Relaxed point defects in Sr2WO5 (Pnma)

Each is one defect in a periodic cell, named by the atoms that it adds and removes. Nearby atoms may have rearranged, and its site needn't be the most stable one. Unless it was free, the lattice is the bulk crystal's, which may come from another functional.

One interstitial Ag atom (AgO80Sr32W16, charge +3), loosely relaxed in r2SCAN:
129
Lattice="-7.2092 0 10.9453 -7.2092 0 -10.9453 -7.2092 -11.0963 0" pbc="T T T"
O -12.257 -8.407 -9.662
Sr -14.325 -9.611 -8.486
O -6.383 -1.052 -8.455
Sr -10.678 -4.23 -7.875
O -10.567 -7.045 -7.703
O -8.472 -2.696 -6.911
O -15.818 -11.05 -6.767
O -8.485 -5.493 -6.69
O -12.773 -4.21 -6.595
O -12.803 -9.486 -6.546
O -15.4 -8.262 -6.546
Sr -13.173 -6.828 -6.42
W -9.638 -1.411 -6.267
W -9.482 -6.936 -6.189
Sr -6.515 -1.361 -5.982
O -10.636 -8.569 -5.471
O -10.737 -2.915 -5.513
O -10.931 -5.736 -5.441
O -10.94 -0.178 -5.406
W -12.214 -9.566 -4.764
W -12.196 -4.15 -4.76
Sr -15.891 -9.779 -4.45
Sr -8.621 -4.177 -4.53
O -8.732 -1.463 -4.466
O -8.811 -6.953 -4.363
O -13.479 -10.813 -4.269
O -13.388 -5.42 -4.212
O -13.107 -2.671 -4.241
O -12.951 -8.106 -4.052
O -5.727 -2.677 -4.086
O -11.018 -10.195 -3.502
O -11.061 -4.238 -3.269
O -18.341 -9.862 -3.243
Sr -10.904 -6.826 -3.075
Sr -10.877 -1.452 -3.105
Sr -3.689 -1.552 -2.986
Sr -14.538 -6.905 -2.353
Sr -7.302 -6.862 -2.402
Sr -7.322 -1.401 -2.382
O -7.479 -3.985 -2.271
O -14.598 -9.44 -2.217
O -14.652 -3.783 -2.138
O -9.425 -0.012 -1.422
O -9.86 -8.486 -1.33
O -16.951 -8.376 -1.267
O -16.624 -5.612 -1.303
O -9.45 -5.635 -1.344
O -9.756 -2.866 -1.166
O -12.49 -1.581 -1.217
O -2.171 -0.117 -1.244
O -12.427 -6.936 -1.132
O -5.238 -1.4 -1.129
Sr -12.186 -9.709 -1.034
Sr -19.274 -9.574 -0.946
Sr -12.068 -4.18 -0.921
Sr -4.93 -4.151 -0.945
W -15.738 -9.648 -0.763
W -8.589 -9.627 -0.744
W -15.744 -4.159 -0.679
W -8.534 -4.162 -0.733
O -7.001 -5.403 -0.109
O -14.323 -10.94 -0.03
O -14.564 -8.092 0.029
O -7.455 -8.136 -0.016
O -14.235 -5.298 -0.025
O -7.325 -2.652 0.026
O -21.382 -10.895 0.09
O -14.588 -2.465 0.248
W -13.111 -1.247 0.5
W -13.073 -6.924 0.706
W -5.9 -6.866 0.72
W -5.87 -1.357 0.706
Sr -9.553 -6.945 0.844
Sr -9.321 -1.298 0.797
Sr -16.721 -6.926 0.921
Sr -2.482 -1.402 0.89
O -11.632 -0.178 0.889
O -9.175 -9.812 1.082
O -16.405 -9.682 1.056
O -11.815 -5.659 1.147
O -9.143 -4.401 1.063
O -16.379 -4.23 1.137
O -4.68 -0.044 1.138
O -12.133 -8.4 1.22
O -4.626 -5.655 1.173
O -4.885 -2.806 1.235
O -12.116 -2.823 1.3
O -14.099 -6.692 2.241
O -6.992 -6.713 2.213
O -6.935 -1.223 2.232
Sr -14.317 -9.682 2.373
Sr -14.263 -4.084 2.385
Sr -7.17 -4.029 2.451
Ag -11.708 -1.675 2.918
Sr -10.721 -9.709 3.019
O -9.838 -2.232 3.011
Sr -17.908 -9.619 3.057
Sr -10.676 -4.56 3.061
O -10.423 -7.157 3.196
O -3.532 -1.426 3.208
O -15.872 -11.053 4.175
O -15.498 -8.23 4.214
O -12.784 -9.684 4.337
O -8.528 -5.51 4.297
O -12.726 -3.882 4.375
Sr -5.835 -1.339 4.506
Sr -13.233 -6.936 4.571
O -7.938 -2.645 4.607
O -11.203 -0.631 4.575
W -9.457 -7.023 4.794
W -9.334 -1.526 4.856
O -11.031 -5.737 5.383
O -10.684 -8.493 5.486
O -10.461 -2.976 5.585
W -12.195 -9.71 6.185
W -12.118 -4.186 6.176
Sr -15.702 -9.636 6.392
Sr -8.522 -4.306 6.524
O -13.422 -10.985 6.614
O -8.869 -6.887 6.642
O -13.418 -5.382 6.604
O -8.949 -1.053 6.609
O -13.134 -8.24 6.72
O -11.043 -4.41 7.696
Sr -10.961 -6.966 7.856
Sr -7.346 -1.273 8.442
O -14.611 -9.626 8.767
O -12.428 -7.05 9.833
O -9.804 -2.897 9.823

One interstitial Ag atom (AgO80Sr32W16, charge +2, atomic moments summing to 0.9 μB), loosely relaxed in r2SCAN:
129
Lattice="-7.2092 0 10.9453 -7.2092 0 -10.9453 -7.2092 -11.0963 0" pbc="T T T"
O -12.26 -8.406 -9.649
Sr -14.324 -9.641 -8.527
O -6.531 -1.04 -8.507
Sr -10.687 -4.244 -7.894
O -10.541 -7.043 -7.733
O -8.474 -2.692 -6.909
O -15.848 -11.039 -6.735
O -8.495 -5.491 -6.681
O -12.821 -9.524 -6.582
O -12.768 -4.218 -6.59
Sr -13.171 -6.864 -6.411
W -9.648 -1.421 -6.256
W -9.481 -6.95 -6.195
Sr -6.537 -1.36 -5.982
O -10.615 -8.586 -5.528
O -10.714 -2.954 -5.519
O -10.948 -5.776 -5.449
O -10.968 -0.221 -5.38
W -12.165 -9.654 -4.814
W -12.183 -4.167 -4.757
Sr -15.857 -9.752 -4.487
Sr -8.623 -4.181 -4.523
O -8.735 -1.472 -4.454
O -8.809 -6.977 -4.367
O -13.442 -10.849 -4.237
O -13.396 -5.422 -4.214
O -13.037 -2.669 -4.204
O -12.92 -8.172 -4.125
O -5.733 -2.68 -4.088
O -10.968 -10.139 -3.48
O -11.033 -4.297 -3.281
O -18.315 -9.851 -3.247
Sr -10.908 -6.881 -3.088
Sr -10.878 -1.446 -3.088
Sr -3.712 -1.501 -3.039
Sr -14.529 -6.916 -2.375
Sr -7.303 -6.887 -2.401
Sr -7.335 -1.393 -2.377
O -7.478 -3.95 -2.271
O -14.609 -9.44 -2.218
O -14.651 -3.777 -2.165
O -9.432 -5.643 -1.356
O -9.425 -0.02 -1.402
O -9.861 -8.49 -1.267
O -16.596 -5.616 -1.325
O -2.172 -0.116 -1.253
O -16.964 -8.389 -1.249
O -9.756 -2.881 -1.161
O -12.458 -1.561 -1.189
O -12.43 -6.967 -1.148
O -5.243 -1.401 -1.141
Sr -12.19 -9.703 -1.033
Sr -4.937 -4.139 -0.968
Sr -19.289 -9.612 -0.93
Sr -12.082 -4.162 -0.941
W -15.739 -9.649 -0.751
W -8.575 -9.648 -0.724
W -8.522 -4.173 -0.734
W -15.739 -4.136 -0.703
O -6.988 -5.41 -0.153
O -14.221 -5.302 -0.054
O -21.383 -10.905 0.04
O -14.32 -10.94 -0.021
O -14.574 -8.092 0.026
O -7.46 -8.137 0.036
O -7.329 -2.645 0.038
O -14.632 -2.471 0.184
W -13.112 -1.29 0.561
W -13.073 -6.906 0.693
W -5.888 -6.865 0.712
W -5.865 -1.364 0.701
Sr -9.348 -1.31 0.809
Sr -16.691 -6.908 0.905
Sr -9.539 -6.934 0.851
Sr -2.473 -1.402 0.877
O -11.655 -0.173 0.953
O -9.183 -9.844 1.095
O -16.401 -9.689 1.068
O -11.788 -5.668 1.111
O -4.578 -5.666 1.1
O -9.132 -4.406 1.065
O -16.38 -4.232 1.115
O -4.676 -0.047 1.125
O -12.168 -8.401 1.23
O -4.867 -2.808 1.216
O -12.19 -2.852 1.265
O -14.094 -6.647 2.226
O -6.941 -6.619 2.216
O -6.906 -1.234 2.247
Sr -14.305 -9.698 2.371
Sr -14.273 -4.052 2.369
Sr -7.22 -3.977 2.521
Sr -10.721 -9.706 3.017
Sr -10.712 -4.484 3.038
Ag -11.733 -1.531 3.018
Sr -17.897 -9.605 3.06
O -9.79 -2.176 3.05
O -10.45 -7.146 3.176
O -3.539 -1.432 3.214
O -15.834 -11.051 4.185
O -15.475 -8.223 4.199
O -12.783 -9.71 4.343
O -8.205 -8.228 4.342
O -8.573 -5.474 4.276
O -12.75 -3.888 4.368
Sr -5.85 -1.326 4.545
Sr -13.247 -6.919 4.562
O -7.923 -2.643 4.702
W -9.483 -6.999 4.765
W -9.339 -1.505 4.861
O -11.17 -0.487 4.914
O -11.053 -5.765 5.372
O -10.668 -8.525 5.455
O -10.484 -3.002 5.565
W -12.182 -9.707 6.188
W -12.122 -4.176 6.167
Sr -15.714 -9.658 6.392
Sr -8.555 -4.301 6.532
O -8.866 -6.902 6.615
O -13.436 -5.37 6.591
O -8.917 -1.082 6.635
O -13.42 -10.961 6.65
O -13.1 -8.219 6.713
O -11.053 -4.44 7.682
Sr -10.953 -6.979 7.859
Sr -7.33 -1.268 8.496
O -14.633 -9.56 8.761
O -12.437 -7.092 9.818
O -9.824 -2.911 9.785

F in place of one O atom (FO79Sr32W16, charge +1), loosely relaxed in r2SCAN:
128
Lattice="-7.2092 0 10.9453 -7.2092 0 -10.9453 -7.2092 -11.0963 0" pbc="T T T"
O -11.821 -8.218 -9.765
O -9.185 -4.087 -9.822
O -6.959 -1.608 -8.716
Sr -14.361 -9.789 -8.645
Sr -10.698 -4.099 -7.872
O -10.529 -6.694 -7.69
F -12.839 -9.904 -6.773
O -8.57 -2.864 -6.714
O -8.215 -0.122 -6.666
O -8.167 -5.678 -6.587
O -12.772 -4.232 -6.595
Sr -13.113 -6.865 -6.437
Sr -5.916 -1.42 -6.392
W -9.458 -6.882 -6.176
W -9.476 -1.359 -6.189
O -11.097 -8.175 -5.577
O -17.848 -10.881 -5.482
O -10.993 -2.572 -5.476
O -10.66 -10.768 -5.403
O -10.601 -5.367 -5.403
W -12.15 -4.115 -4.753
W -12.04 -9.62 -4.645
O -13.495 -8.49 -4.553
Sr -15.686 -9.733 -4.544
Sr -8.473 -4.119 -4.529
O -8.895 -7.138 -4.349
O -13.427 -2.889 -4.303
O -8.834 -1.423 -4.347
O -5.819 -0.04 -4.27
O -13.04 -5.632 -4.217
O -6.156 -2.875 -4.226
O -18.263 -9.539 -3.23
O -11.105 -3.958 -3.215
O -11.263 -9.327 -3.07
Sr -3.735 -1.414 -3.062
Sr -10.925 -1.344 -3.068
Sr -10.899 -6.764 -3.013
Sr -14.506 -7.017 -2.421
Sr -7.33 -7.012 -2.395
Sr -7.322 -1.401 -2.376
O -14.647 -9.87 -2.23
O -14.705 -4.419 -2.248
O -7.522 -4.425 -2.24
O -16.667 -8.249 -1.261
O -9.435 -8.228 -1.272
O -9.459 -2.701 -1.258
O -16.962 -11.002 -1.208
O -9.833 -10.969 -1.245
O -17.036 -5.44 -1.156
O -12.456 -6.877 -1.093
O -5.244 -6.905 -1.13
O -9.834 -5.43 -1.121
O -5.222 -1.352 -1.096
O -12.453 -1.315 -1.129
Sr -19.309 -9.722 -0.928
Sr -12.103 -4.153 -0.899
Sr -4.925 -4.199 -0.926
Sr -12.142 -9.732 -0.809
W -15.741 -9.73 -0.712
W -8.558 -9.749 -0.747
W -15.752 -4.211 -0.719
W -8.547 -4.189 -0.699
O -7.037 -8.557 -0.029
O -14.269 -8.527 0.014
O -14.62 -5.765 0.03
O -7.391 -5.767 0.041
O -14.227 -2.996 -0.043
O -7.043 -2.995 -0.048
O -7.359 -0.206 0.022
O -0.225 -0.223 0.018
W -5.892 -6.987 0.709
W -13.116 -6.948 0.735
W -13.106 -1.426 0.709
W -5.902 -1.437 0.729
Sr -9.522 -6.958 0.936
Sr -16.747 -6.938 0.931
Sr -9.516 -1.385 0.949
Sr -2.354 -1.404 0.893
O -16.409 -9.694 1.115
O -9.243 -9.665 1.088
O -9.181 -4.098 1.142
O -11.874 -8.208 1.229
O -4.657 -2.696 1.206
O -11.821 -2.644 1.184
O -12.189 -11.06 1.327
O -19.424 -11.013 1.259
O -12.205 -5.458 1.294
O -4.975 -5.498 1.268
O -6.944 -7.195 2.237
O -6.988 -1.639 2.228
O -14.182 -7.118 2.258
Sr -14.316 -9.728 2.398
Sr -14.314 -4.198 2.398
Sr -7.086 -4.224 2.376
Sr -17.893 -9.659 3.063
Sr -10.711 -9.682 3.077
Sr -10.703 -4.143 3.076
O -10.562 -6.74 3.245
O -3.332 -1.212 3.237
O -10.598 -1.135 3.29
O -15.822 -8.405 4.185
O -8.576 -8.416 4.198
O -8.579 -2.856 4.222
O -8.244 -5.658 4.261
O -8.252 -0.12 4.251
O -12.807 -9.715 4.358
O -12.795 -4.112 4.359
Sr -13.058 -6.93 4.518
Sr -5.908 -1.372 4.517
W -9.474 -6.93 4.75
W -9.49 -1.386 4.769
O -10.956 -8.109 5.474
O -10.676 -5.315 5.461
O -10.962 -2.519 5.505
W -12.108 -9.68 6.191
W -12.144 -4.152 6.194
Sr -15.543 -9.745 6.325
Sr -8.517 -4.199 6.407
O -8.842 -6.927 6.588
O -8.846 -1.336 6.591
O -13.34 -8.407 6.686
O -13.098 -5.619 6.705
O -5.853 -0.065 6.706
O -11.073 -4.003 7.715
Sr -10.931 -6.901 7.874
Sr -7.333 -1.438 8.557
O -14.692 -9.928 8.69
O -9.436 -2.705 9.66

N in place of one O atom (NO79Sr32W16, charge -1), loosely relaxed in r2SCAN:
128
Lattice="-7.2092 0 10.9453 -7.2092 0 -10.9453 -7.2092 -11.0963 0" pbc="T T T"
O -11.817 -8.205 -9.751
O -9.173 -4.157 -9.824
O -6.926 -1.651 -8.712
Sr -14.295 -9.748 -8.537
Sr -10.698 -4.112 -7.865
O -10.469 -6.661 -7.769
O -8.609 -2.827 -6.749
O -8.222 -0.107 -6.673
O -12.795 -9.717 -6.597
O -8.21 -5.602 -6.634
Sr -13.129 -6.975 -6.361
Sr -5.95 -1.389 -6.392
W -9.479 -6.905 -6.205
W -9.507 -1.333 -6.183
O -10.915 -7.986 -5.539
O -10.657 -5.248 -5.5
O -11.016 -2.481 -5.496
O -17.809 -10.81 -5.431
W -12.133 -4.114 -4.776
W -12.19 -9.779 -4.712
Sr -15.607 -9.712 -4.571
Sr -8.537 -4.16 -4.544
O -8.847 -1.422 -4.352
O -16.049 -7.005 -4.341
O -8.821 -6.881 -4.345
O -13.404 -2.864 -4.289
O -6.245 -2.943 -4.33
O -13.351 -8.375 -4.243
O -13.055 -5.593 -4.216
N -5.886 -0.08 -4.144
O -10.986 -9.509 -3.259
O -11.07 -3.902 -3.254
O -18.334 -9.453 -3.214
Sr -10.955 -6.944 -3.132
Sr -10.938 -1.309 -3.095
Sr -3.701 -1.332 -3.058
Sr -14.533 -6.989 -2.411
Sr -7.327 -6.976 -2.403
Sr -7.335 -1.449 -2.401
O -14.688 -4.38 -2.254
O -14.715 -9.888 -2.221
O -7.471 -4.38 -2.233
O -17.014 -11.005 -1.183
O -16.701 -8.264 -1.211
O -9.43 -8.249 -1.238
O -17.002 -5.43 -1.19
O -9.8 -5.449 -1.209
O -9.459 -2.719 -1.233
O -9.829 -10.983 -1.129
O -12.44 -6.975 -1.147
O -5.236 -1.45 -1.127
O -12.445 -1.368 -1.135
Sr -12.129 -9.713 -0.993
Sr -12.07 -4.149 -0.956
Sr -19.288 -9.699 -0.912
Sr -4.888 -4.158 -0.929
W -15.759 -9.747 -0.699
W -8.537 -9.747 -0.694
W -15.725 -4.186 -0.718
W -8.535 -4.208 -0.71
O -14.267 -8.585 0.02
O -7.014 -8.604 -0.001
O -14.58 -5.813 -0.023
O -7.4 -5.837 -0.001
O -14.214 -3.055 -0.016
O -7.045 -3.058 0.02
O -7.375 -0.274 -0.031
O -0.192 -0.281 0.015
W -13.088 -6.971 0.693
W -5.89 -6.972 0.715
W -13.091 -1.428 0.708
W -5.884 -1.423 0.705
Sr -16.728 -6.915 0.916
Sr -9.56 -6.924 0.921
Sr -9.505 -1.392 0.938
Sr -2.333 -1.378 0.949
O -16.39 -9.755 1.149
O -9.171 -9.686 1.149
O -9.191 -4.194 1.13
O -12.176 -11.025 1.212
O -11.839 -8.232 1.177
O -12.151 -5.486 1.204
O -4.991 -5.468 1.243
O -11.805 -2.664 1.158
O -4.623 -2.668 1.209
O -19.407 -11.025 1.257
O -6.932 -7.162 2.247
O -14.136 -7.12 2.229
O -6.951 -1.592 2.227
Sr -14.285 -9.739 2.391
Sr -14.304 -4.235 2.409
Sr -7.096 -4.212 2.402
Sr -17.909 -9.663 3.1
Sr -10.69 -9.633 3.093
Sr -10.693 -4.097 3.082
O -10.535 -6.693 3.232
O -10.54 -1.182 3.214
O -3.359 -1.111 3.239
O -15.714 -8.366 4.213
O -8.602 -8.394 4.218
O -8.594 -2.842 4.21
O -12.78 -9.766 4.338
O -8.199 -5.671 4.312
O -12.763 -4.249 4.339
O -5.599 -4.139 4.339
O -8.223 -0.103 4.288
Sr -5.941 -1.377 4.543
Sr -13.193 -6.929 4.57
W -9.497 -6.887 4.771
W -9.502 -1.332 4.758
O -17.826 -10.865 5.445
O -11.036 -8.052 5.453
O -10.588 -5.298 5.508
O -11.018 -2.535 5.451
W -12.141 -9.661 6.183
W -12.134 -4.128 6.184
Sr -15.766 -9.681 6.414
Sr -8.469 -4.138 6.383
O -13.451 -8.452 6.633
O -8.838 -1.432 6.595
O -5.816 -0.078 6.727
O -12.99 -5.649 6.754
O -11.092 -3.908 7.717
Sr -10.919 -6.885 7.874
Sr -7.312 -1.424 8.537
O -14.716 -9.958 8.709
O -9.423 -2.687 9.703
O -12.443 -6.929 9.821

N in place of one O atom (NO79Sr32W16, charge +1), loosely relaxed in r2SCAN:
128
Lattice="-7.2092 0 10.9453 -7.2092 0 -10.9453 -7.2092 -11.0963 0" pbc="T T T"
N -7.393 -0.295 -10.733
O -9.197 -4.127 -9.836
O -11.917 -8.259 -9.716
O -7.538 -0.802 -9.303
Sr -14.336 -9.571 -8.485
Sr -10.668 -4.144 -7.858
O -10.532 -6.784 -7.725
O -8.426 -2.767 -6.829
O -8.28 -5.644 -6.678
O -12.747 -9.772 -6.624
O -12.778 -4.196 -6.61
O -8.157 -0.08 -6.642
Sr -5.919 -1.43 -6.486
Sr -13.07 -6.911 -6.383
W -9.477 -6.953 -6.193
W -9.424 -1.335 -6.225
O -10.885 -2.615 -5.578
O -10.941 -8.137 -5.49
O -10.673 -5.389 -5.477
O -17.812 -10.878 -5.45
W -12.126 -9.725 -4.782
W -12.094 -4.148 -4.789
Sr -15.7 -9.685 -4.553
Sr -8.534 -4.135 -4.589
O -8.797 -6.951 -4.365
O -6.213 -2.905 -4.35
O -8.815 -1.436 -4.375
O -13.36 -8.448 -4.321
O -16.032 -7.051 -4.334
O -13.321 -2.867 -4.301
O -13.037 -5.6 -4.175
O -5.84 -0.109 -4.241
O -11.003 -3.93 -3.291
O -18.262 -9.48 -3.231
O -11.081 -9.539 -3.247
Sr -10.909 -6.969 -3.113
Sr -10.887 -1.36 -3.112
Sr -3.713 -1.338 -3.092
Sr -14.535 -7.015 -2.405
Sr -7.308 -6.899 -2.392
Sr -7.291 -1.446 -2.435
O -14.671 -9.873 -2.238
O -14.618 -4.341 -2.195
O -7.492 -4.319 -2.249
O -9.355 -8.225 -1.381
O -9.426 -2.649 -1.306
O -17.025 -10.953 -1.208
O -9.853 -10.915 -1.196
O -16.655 -8.221 -1.249
O -12.439 -6.941 -1.168
O -17.011 -5.402 -1.233
O -9.814 -5.418 -1.215
O -5.216 -6.898 -1.111
Sr -12.209 -4.321 -1.107
O -5.198 -1.41 -1.097
Sr -12.191 -9.752 -0.961
Sr -4.963 -4.175 -0.956
O -12.303 -1.645 -1.017
Sr -19.323 -9.661 -0.922
W -15.757 -9.727 -0.724
W -8.561 -9.72 -0.688
W -15.743 -4.214 -0.69
W -8.577 -4.159 -0.735
O -14.234 -8.541 0.014
O -7.069 -8.464 -0.009
O -14.626 -5.812 0.013
O -7.387 -5.693 0.022
O -7.078 -2.961 -0.006
O -7.384 -0.212 -0.038
O -14.159 -3.079 0.097
W -13.078 -7 0.698
W -5.901 -6.949 0.716
W -13.107 -1.472 0.669
W -5.954 -1.443 0.724
Sr -2.631 -1.354 0.825
Sr -16.825 -6.928 0.892
Sr -9.576 -6.889 0.883
Sr -9.473 -1.347 0.888
O -16.377 -9.661 1.114
O -9.204 -9.615 1.098
O -12.15 -5.465 1.136
O -9.273 -4.028 1.094
O -11.991 -0.091 1.143
O -12.187 -11.056 1.238
O -11.795 -8.224 1.151
O -4.899 -5.499 1.222
O -4.735 -2.707 1.277
O -12.592 -2.512 2.125
O -7.029 -1.527 2.238
O -14.052 -7.116 2.277
O -6.949 -7.018 2.257
Sr -14.295 -9.753 2.421
Sr -14.283 -4.361 2.391
Sr -7.136 -4.218 2.406
Sr -17.879 -9.693 3.067
Sr -10.697 -9.624 3.099
Sr -10.755 -4.073 3.117
O -10.487 -6.648 3.222
O -10.36 -1.134 3.182
O -3.302 -1.119 3.229
O -15.721 -8.421 4.235
O -8.607 -8.399 4.2
O -8.544 -2.887 4.245
O -12.78 -9.768 4.369
O -8.156 -5.678 4.368
O -12.793 -4.415 4.414
O -8.13 -0.137 4.422
Sr -5.842 -1.385 4.521
Sr -13.202 -6.966 4.648
W -9.478 -6.872 4.772
W -9.433 -1.375 4.769
O -11.023 -8.089 5.437
O -11.022 -2.57 5.358
O -17.812 -10.906 5.489
O -10.565 -5.329 5.556
W -12.114 -9.69 6.198
W -12.132 -4.141 6.199
Sr -8.451 -4.172 6.424
Sr -15.681 -9.742 6.474
O -8.841 -1.506 6.639
O -13.419 -8.494 6.724
O -12.979 -5.642 6.843
O -5.786 -0.109 6.758
O -11.075 -3.868 7.715
Sr -10.913 -6.904 7.854
Sr -7.271 -1.554 8.502
O -14.561 -10.153 8.901
O -9.343 -2.668 9.697

N in place of one O atom (NO79Sr32W16, charge +3), loosely relaxed in r2SCAN:
128
Lattice="-7.2092 0 10.9453 -7.2092 0 -10.9453 -7.2092 -11.0963 0" pbc="T T T"
O -9.243 -4.005 -9.843
O -12.225 -8.455 -9.692
O -6.902 -1.317 -8.772
Sr -14.352 -9.66 -8.623
Sr -10.66 -4.041 -7.818
O -10.581 -7.424 -7.534
O -8.542 -5.507 -6.97
O -12.774 -9.584 -6.687
O -8.302 -2.737 -6.671
O -15.493 -11.064 -6.617
Sr -13.137 -6.823 -6.509
Sr -5.942 -1.475 -6.48
W -9.422 -6.873 -6.188
W -9.387 -1.348 -6.163
O -10.91 -5.683 -5.588
O -10.775 -2.828 -5.481
O -10.779 -0.032 -5.476
O -4.13 -0.201 -5.283
O -10.601 -8.61 -4.974
W -12.146 -9.603 -4.938
W -12.161 -4.142 -4.777
Sr -15.916 -9.607 -4.483
Sr -8.516 -4.116 -4.536
O -13.284 -8.254 -4.446
O -8.836 -6.74 -4.374
O -13.284 -5.507 -4.307
O -5.897 -2.661 -4.254
O -8.777 -1.431 -4.324
O -13.23 -2.769 -4.227
N -13.165 -10.629 -3.34
O -11.053 -4.285 -3.285
O -18.337 -9.819 -3.203
Sr -10.916 -1.377 -3.102
Sr -10.917 -6.857 -3.05
Sr -3.804 -1.457 -3.023
O -11.859 -10.045 -2.949
O -14.221 -9.939 -2.7
Sr -14.437 -6.927 -2.473
Sr -7.296 -6.838 -2.411
Sr -7.312 -1.507 -2.297
O -14.672 -4.258 -2.223
O -7.471 -4.045 -2.226
O -16.34 -8.482 -1.8
O -9.792 -8.438 -1.349
O -9.413 -5.689 -1.268
O -9.306 -0.074 -1.337
O -2.362 -0.027 -1.281
O -9.789 -2.929 -1.193
O -12.462 -1.353 -1.217
O -12.382 -6.66 -1.051
O -16.921 -5.564 -1.143
Sr -19.498 -9.709 -0.984
Sr -12.177 -4.118 -0.967
O -5.184 -1.601 -0.925
W -8.558 -9.663 -0.773
Sr -4.787 -4.183 -0.797
W -15.551 -9.733 -0.719
W -15.773 -4.2 -0.725
W -8.546 -4.178 -0.709
Sr -11.915 -9.793 -0.585
O -14.188 -8.389 -0.282
O -14.21 -10.963 -0.084
O -7.155 -11.005 -0.008
O -7.398 -8.188 -0.043
O -6.968 -5.392 -0.022
O -14.382 -2.762 -0.048
O -14.544 -5.574 0.095
O -7.421 -2.653 0.083
W -13.049 -1.375 0.636
W -13.079 -6.9 0.721
W -5.864 -6.915 0.715
W -5.92 -1.442 0.83
O -16.412 -9.508 0.886
Sr -9.517 -6.965 0.924
Sr -9.6 -1.491 0.892
Sr -2.177 -1.362 0.892
Sr -16.671 -6.857 1.043
O -9.275 -9.737 1.062
O -9.222 -4.345 1.112
O -11.825 -0.069 1.069
O -11.949 -2.747 1.15
O -11.906 -8.202 1.252
O -4.591 -5.741 1.305
O -12.207 -5.48 1.441
O -4.76 -0.146 1.411
O -5.07 -2.903 1.504
O -14.296 -7.207 2.105
O -7.012 -6.828 2.184
O -7.144 -1.166 2.213
Sr -14.282 -4.064 2.326
Sr -7.143 -4.173 2.397
Sr -14.372 -9.717 2.52
Sr -17.966 -9.856 2.892
Sr -10.658 -9.711 3.119
Sr -10.715 -4.198 3.093
O -3.215 -1.414 3.233
O -10.604 -6.953 3.253
O -10.683 -1.481 3.335
O -16.019 -10.914 4.212
O -8.376 -8.245 4.221
O -8.511 -5.441 4.198
O -12.782 -9.729 4.331
O -5.603 -4.14 4.335
O -12.788 -4.014 4.332
O -8.225 -2.564 4.311
O -15.398 -8.185 4.416
Sr -13.054 -6.937 4.469
Sr -5.758 -1.409 4.483
W -9.49 -6.895 4.739
W -9.524 -1.426 4.81
O -10.757 -8.376 5.507
O -10.966 -5.625 5.467
O -10.6 -2.911 5.57
W -12.138 -9.703 6.186
W -12.186 -4.183 6.194
Sr -15.496 -9.698 6.357
Sr -8.437 -4.184 6.39
O -13.275 -11.078 6.613
O -8.838 -6.799 6.551
O -13.439 -5.445 6.572
O -8.941 -1.102 6.602
O -13.189 -8.296 6.689
O -11.212 -4.305 7.769
Sr -10.894 -6.923 7.87
Sr -7.395 -1.369 8.548
O -14.643 -9.647 8.694
O -9.599 -2.807 9.627
O -12.395 -7.076 9.841
